Relaxed crystal structures

NdTe (Fm-3m), relaxed in PBEsol:
{"group": "Fm-3m", "cell": {"a": 6.266}, "sites": [["Nd", "4a", 0, 0, 0], ["Te", "4b", 0.5, 0.5, 0.5]]}

Sc2Co5GaB2 (P4/mbm), relaxed in r2SCAN:
{"group": "P4/mbm", "cell": {"a": 8.716, "c": 2.917}, "sites": [["Sc", "4g", 0.1763, 0.6763, 0], ["Co", "2c", 0, 0.5, 0.5], ["Co", "8j", 0.0691, 0.2223, 0.5], ["Ga", "2a", 0, 0, 0], ["B", "4g", 0.3794, 0.8794, 0]]}

Sc2Co5GaB2 (P4/mbm), relaxed in PBEsol:
{"group": "P4/mbm", "cell": {"a": 8.645, "c": 2.91}, "sites": [["Sc", "4g", 0.1761, 0.6761, 0], ["Co", "2c", 0, 0.5, 0.5], ["Co", "8j", 0.0689, 0.2222, 0.5], ["Ga", "2a", 0, 0, 0], ["B", "4g", 0.3796, 0.8796, 0]]}

Nd3Ni2Ga3 (Cmcm), relaxed in r2SCAN:
{"group": "Cmcm", "cell": {"a": 4.399, "b": 10.223, "c": 14.838}, "sites": [["Nd", "4c", 0, 0.1107, 0.25], ["Nd", "8f", 0, 0.4051, 0.1064], ["Ni", "8f", 0, 0.2997, 0.5993], ["Ga", "4c", 0, 0.8109, 0.25], ["Ga", "8f", 0, 0.1247, 0.0387]]}

Nd (Fm-3m), no spin, relaxed in r2SCAN:
{"group": "Fm-3m", "cell": {"a": 5.219}, "sites": [["Nd", "4a", 0, 0, 0]]}

Ca2Zn5Si (Amm2), relaxed in r2SCAN:
{"group": "Amm2", "cell": {"a": 4.127, "b": 4.2, "c": 18.007}, "sites": [["Ca", "2a", 0, 0, 0.104], ["Ca", "2b", 0.5, 0, 0.9013], ["Zn", "2a", 0, 0, 0.3361], ["Zn", "2b", 0.5, 0, 0.6715], ["Si", "2a", 0, 0, 0.4701], ["Zn", "2b", 0.5, 0, 0.5339], ["Zn", "2a", 0, 0, 0.7538], ["Zn", "2b", 0.5, 0, 0.2532]]}

CaZn3 (Cmcm), relaxed in r2SCAN:
{"group": "Cmcm", "cell": {"a": 4.343, "b": 15.904, "c": 9.015}, "sites": [["Ca", "4a", 0, 0, 0], ["Ca", "4c", 0, 0.2008, 0.25], ["Zn", "4c", 0, 0.3999, 0.25], ["Zn", "8f", 0, 0.1842, 0.6099], ["Zn", "8f", 0, 0.3476, 0.5198], ["Zn", "4c", 0, 0.5585, 0.25]]}
